Relaxed structures from a DFT study of HfCl4 adsorbed on Ge(100)-(2×1), with one H on each dimer atom

They can include metastable forms and reference structures, such as a clean host or a free molecule. Learned potentials proposed many of the starting structures, and made any amorphous part.

A slab (Cl4Ge56H24Hf), relaxed in r2SCAN+rVV10 with the first 32 atoms held:
85
Lattice="11.3135 0 0 0 11.3135 0 0 0 32" pbc="T T F"
H 3.677 0.849 5.007
H 9.331 0.846 5
H 4.808 1.98 5.007
H 10.467 1.982 5
H 0.846 3.674 5
H 6.505 3.677 5.007
H 1.982 4.811 5
H 7.637 4.808 5.007
H 3.674 6.503 5
H 9.334 6.505 5.007
H 4.811 7.639 5
H 10.465 7.637 5.007
H 0.849 9.334 5.007
H 6.503 9.331 5
H 1.98 10.465 5.007
H 7.639 10.467 5
Ge 2.828 0 5.937
Ge 8.485 0 5.937
Ge 0 2.828 5.937
Ge 5.657 2.828 5.937
Ge 2.828 5.657 5.937
Ge 8.485 5.657 5.937
Ge 0 8.485 5.937
Ge 5.657 8.485 5.937
Ge 1.414 1.414 7.352
Ge 7.071 1.414 7.352
Ge 4.243 4.243 7.352
Ge 9.899 4.243 7.352
Ge 1.414 7.071 7.352
Ge 7.071 7.071 7.352
Ge 4.243 9.899 7.352
Ge 9.899 9.899 7.352
Ge 11.291 0.022 8.758
Ge 8.506 2.808 8.758
Ge 2.807 2.85 8.756
Ge 0.024 5.634 8.759
Ge 5.633 5.681 8.758
Ge 2.851 8.462 8.758
Ge 8.463 8.506 8.756
Ge 5.679 11.29 8.759
Ge 4.244 1.416 10.082
Ge 7.069 4.245 10.082
Ge 9.898 7.07 10.082
Ge 1.415 9.899 10.082
Ge 9.899 1.415 10.252
Ge 1.419 4.242 10.253
Ge 4.241 7.072 10.257
Ge 7.071 9.894 10.253
Ge 2.829 0.001 11.443
Ge 5.654 2.833 11.444
Ge 8.48 5.66 11.444
Ge -0.001 8.484 11.443
Ge 0.002 2.83 11.708
Ge 2.835 5.652 11.719
Ge 5.662 8.478 11.719
Ge 8.483 11.312 11.708
Ge 1.5 1.338 12.998
Ge 6.989 1.495 12.99
Ge 4.329 4.16 13.016
Ge 9.818 4.325 12.99
Ge 7.153 6.985 13.016
Ge 1.317 7.13 13.001
Ge 9.976 9.814 12.998
Ge 4.183 9.996 13
Ge 2.28 9.034 14.191
Ge 5.128 0.551 14.265
Ge 3.357 2.298 14.265
Ge 7.97 3.343 14.25
Ge 6.209 5.104 14.264
Ge 10.762 6.186 14.265
Ge 9.015 7.957 14.265
Ge 0.514 10.799 14.259
H 5.509 0.205 15.709
H 2.978 2.647 15.711
H 8.349 2.964 15.691
H 5.865 5.447 15.724
H 11.107 5.805 15.71
H 8.666 8.337 15.711
H 2.657 8.657 15.671
H 0.168 11.145 15.715
Cl 2.765 5.733 16.098
Cl 5.578 8.545 16.102
Hf 3.868 7.441 17.226
Cl 2.485 8.823 18.46
Cl 5.021 6.284 18.855

A slab (Cl4Ge56H24Hf), relaxed in r2SCAN+rVV10 with the first 32 atoms held:
85
Lattice="11.3135 0 0 0 11.3135 0 0 0 32" pbc="T T F"
H 3.677 0.849 5.007
H 9.331 0.846 5
H 4.808 1.98 5.007
H 10.467 1.982 5
H 0.846 3.674 5
H 6.505 3.677 5.007
H 1.982 4.811 5
H 7.637 4.808 5.007
H 3.674 6.503 5
H 9.334 6.505 5.007
H 4.811 7.639 5
H 10.465 7.637 5.007
H 0.849 9.334 5.007
H 6.503 9.331 5
H 1.98 10.465 5.007
H 7.639 10.467 5
Ge 2.828 0 5.937
Ge 8.485 0 5.937
Ge 0 2.828 5.937
Ge 5.657 2.828 5.937
Ge 2.828 5.657 5.937
Ge 8.485 5.657 5.937
Ge 0 8.485 5.937
Ge 5.657 8.485 5.937
Ge 1.414 1.414 7.352
Ge 7.071 1.414 7.352
Ge 4.243 4.243 7.352
Ge 9.899 4.243 7.352
Ge 1.414 7.071 7.352
Ge 7.071 7.071 7.352
Ge 4.243 9.899 7.352
Ge 9.899 9.899 7.352
Ge 11.289 0.024 8.758
Ge 2.807 2.85 8.756
Ge 8.508 2.806 8.758
Ge 0.022 5.633 8.759
Ge 5.635 5.679 8.758
Ge 2.849 8.464 8.758
Ge 8.464 8.507 8.756
Ge 5.68 11.291 8.759
Ge 4.241 1.413 10.082
Ge 7.072 4.242 10.083
Ge 9.901 7.073 10.082
Ge 1.412 9.902 10.082
Ge 9.898 1.415 10.257
Ge 1.414 4.238 10.253
Ge 4.242 7.071 10.252
Ge 7.076 9.899 10.254
Ge 2.823 0.003 11.444
Ge 5.656 2.828 11.443
Ge 8.486 5.657 11.443
Ge 11.31 8.491 11.445
Ge 0.005 2.822 11.719
Ge 2.826 5.655 11.708
Ge 5.658 8.487 11.708
Ge 8.492 11.309 11.719
Ge 1.496 1.328 13.016
Ge 6.974 1.474 13.001
Ge 4.319 4.157 12.998
Ge 9.839 4.34 13.001
Ge 7.156 6.995 12.998
Ge 1.331 7.152 12.99
Ge 9.985 9.817 13.016
Ge 4.161 9.982 12.99
Ge 7.936 3.378 14.191
Ge 5.105 0.529 14.265
Ge 3.358 2.3 14.265
Ge 6.17 5.143 14.259
Ge 10.784 6.209 14.265
Ge 9.013 7.956 14.265
Ge 2.313 9 14.25
Ge 0.553 10.761 14.265
H 5.451 0.147 15.71
H 3.009 2.679 15.711
H 8.312 3.001 15.671
H 5.824 5.49 15.715
H 11.165 5.863 15.71
H 8.634 8.305 15.711
H 2.693 8.621 15.691
H 0.209 11.104 15.725
Cl 8.423 0.083 16.113
Cl 11.233 2.89 16.103
Hf 9.52 1.799 17.235
Cl 8.137 3.19 18.459
Cl 10.673 0.653 18.871
